Computed properties of Gd2PtAl4Si2 (I4/mmm)

Gd2PtAl4Si2 was modelled from Y2NiAl4Si2 (I4/mmm; itself a constructed crystal) by replacing Y by Gd, then replacing Ni by Pt.

How was it computed?
Structure relaxed by PBEsol in the program VASP. Also run on that structure: r2SCAN (VASP). Relaxed separately: the machine-learned potential PET-OMat-S.

Computing times, on virtual CPUs of a shared Intel Xeon server
Method | k-points | One run
PBEsol (VASP) | 8×8×8 | 4.7 min on 16 CPUs
r2SCAN (VASP) | 8×8×8 | 20 min on 8 CPUs
MS-B86bl (VASP) | 8×8×8 | 47 min on 8 CPUs
PET-OMat-S | n/a | under 1 s on 1 CPU
One run is the wall time to compute the 9-atom cell from scratch, at fixed geometry with those k-points, plus any analysis of its bands, orbitals and charges, which differs between methods.

PBEsol: Without U the 4f levels lie too near the Fermi level. r2SCAN: Without U the 4f levels lie too near the Fermi level. The density of states is a broadened average over interpolated bands, and can be 20% or more from the value at the Fermi level itself. Bulk Gd2PtAl4Si2 was computed with parallel spins. At its relaxed geometry under PBEsol, one antiparallel start ends within 15 meV per magnetic atom, so the true order is left open.

What does the calculation predict?
Property | PBEsol | PET-OMat-S | r2SCAN
Formation energy (eV/atom) | −0.773 | −0.744 | n/a
Spin moment per atom (μB) | 1.55 | n/a | 1.59
Volume per atom (Å³) | 18.72 | 19.30 | n/a
Bulk modulus (GPa) | n/a | 93 | n/a
Density of states at E_F (states/eV per atom) | 0.42 | n/a | 0.35

It has no band gap in PBEsol, and the states at the Fermi level are mainly Gd f and Gd d.

What is known of its stability?
At 0 K, PET-OMat-S finds no imaginary vibration in a supercell of 36 atoms.

Where are the atoms?
The crystal is tetragonal (I4/mmm). Its primitive cell in extended XYZ format, in Å:
9
Lattice="0 -4.172 0 -4.172 0 0 2.086 -2.086 -9.6816" pbc="T T T"
Al -2.086 -4.172 -8.285
Al 0 -2.086 -1.397
Al 0 -2.086 -8.285
Al -2.086 -4.172 -1.397
Si -2.086 -2.086 -3.123
Si 0 -4.172 -6.559
Pt 0 0 0
Gd -2.086 -2.086 -6.057
Gd 0 -4.172 -3.625